Relaxed structures: R32 Ni3S2(10-11) on Pm-3m BaSnO3(100)

1 cell of Ni3S2(10-11) on 1 of BaSnO3(100), with [01-1-1] along [010]; the film is strained by +3.0% and +2.0% in the plane and −2.4% along its normal. The learned potential PET-MAD placed the film on the substrate, for up to three pairs of terminations. DFT then relaxed up to 6 Å on each side of the interface, with the rest of the substrate held and the rest of the film rigid, and the same atoms of each slab alone.

The interface (5 Ba, 9 Ni, 15 O, 6 S and 5 Sn atoms), relaxed in r2SCAN+rVV10:
40
Lattice="4.1233 0 0 0 4.1233 0 0 0 44.8" pbc="T T F"
O 2.059 2.06 7.027
Ba 0.001 4.122 7.151
O 0 2.06 9.088
Sn 2.061 2.059 9.066
O 2.062 4.122 9.088
O 2.061 2.062 11.137
Ba 4.121 4.12 11.166
O 2.062 0 13.2
O 0 2.062 13.2
Sn 2.062 2.062 13.2
Ba 0 0 15.262
O 2.062 2.062 15.262
O 2.062 0 17.323
O 0 2.062 17.323
Sn 2.062 2.062 17.323
Ba 0 0 19.385
O 2.062 2.062 19.385
O 2.062 0.003 21.425
Sn 2.062 2.065 21.439
O 0 2.062 21.472
Ba 0.001 0.011 23.522
O 2.061 2.069 23.501
O 2.062 0.001 25.334
Sn 2.064 2.068 25.541
O 4.121 1.926 25.91
Ni 4.084 1.508 27.908
S 1.984 2.396 28.099
Ni 1.997 0.359 28.927
S 4.066 0.447 29.854
Ni 3.081 2.509 29.994
Ni 0.057 1.408 31.878
S 2.079 2.418 31.944
Ni 2.088 0.367 32.885
S 0.024 0.347 33.818
Ni 3.132 2.447 33.89
Ni 0.128 1.335 35.761
S 2.143 2.395 35.862
Ni 2.142 0.372 36.847
Ni 3.351 2.497 37.676
S 0.041 0.415 37.79

The strained slab of R32 Ni3S2(10-11) alone (9 Ni and 6 S atoms), relaxed in r2SCAN+rVV10:
15
Lattice="4.1233 0 0 0 4.1233 0 0 0 23.04" pbc="T T F"
S 2.161 2.466 6.586
Ni 0.114 1.63 6.716
Ni 2.108 0.437 7.546
S 0.014 0.437 8.529
Ni 3.079 2.559 8.627
Ni 0.065 1.431 10.512
S 2.09 2.437 10.579
Ni 2.1 0.386 11.523
S 0.036 0.366 12.456
Ni 3.144 2.466 12.528
Ni 0.14 1.354 14.399
S 2.155 2.414 14.499
Ni 2.154 0.391 15.485
Ni 3.362 2.516 16.314
S 0.052 0.433 16.427

The interface (5 Ba, 9 Ni, 15 O, 6 S and 5 Sn atoms), relaxed in r2SCAN+rVV10:
40
Lattice="4.1233 0 0 0 4.1233 0 0 0 44.8" pbc="T T F"
Sn 2.06 2.06 7.142
O 4.122 2.059 7.123
O 2.064 4.122 7.123
Ba 4.122 4.12 9.114
O 2.062 2.061 9.168
O 0.001 2.061 11.224
Sn 2.062 2.06 11.23
O 2.064 4.122 11.225
Ba 0 0 13.284
O 2.062 2.062 13.284
O 2.062 0 15.346
O 0 2.062 15.346
Sn 2.062 2.062 15.346
Ba 0 0 17.408
O 2.062 2.062 17.408
O 2.062 0 19.469
O 0 2.062 19.469
Sn 2.062 2.062 19.469
Ba 0.002 0.002 21.499
O 2.064 2.06 21.533
O 2.067 0.002 23.577
O 0.006 2.09 23.564
Sn 2.067 2.069 23.6
Ba 0.009 0.07 25.491
O 2.073 1.988 25.677
Ni 2.035 1.796 27.75
S 4.085 2.616 28.042
Ni 4.073 0.592 28.86
S 2.021 0.689 29.751
Ni 1.04 2.726 29.913
Ni 2.159 1.638 31.791
S 0.053 2.643 31.867
Ni 0.065 0.593 32.802
S 2.124 0.573 33.735
Ni 1.109 2.673 33.807
Ni 2.228 1.561 35.678
S 0.121 2.621 35.778
Ni 0.119 0.598 36.764
Ni 1.328 2.723 37.593
S 2.141 0.64 37.707
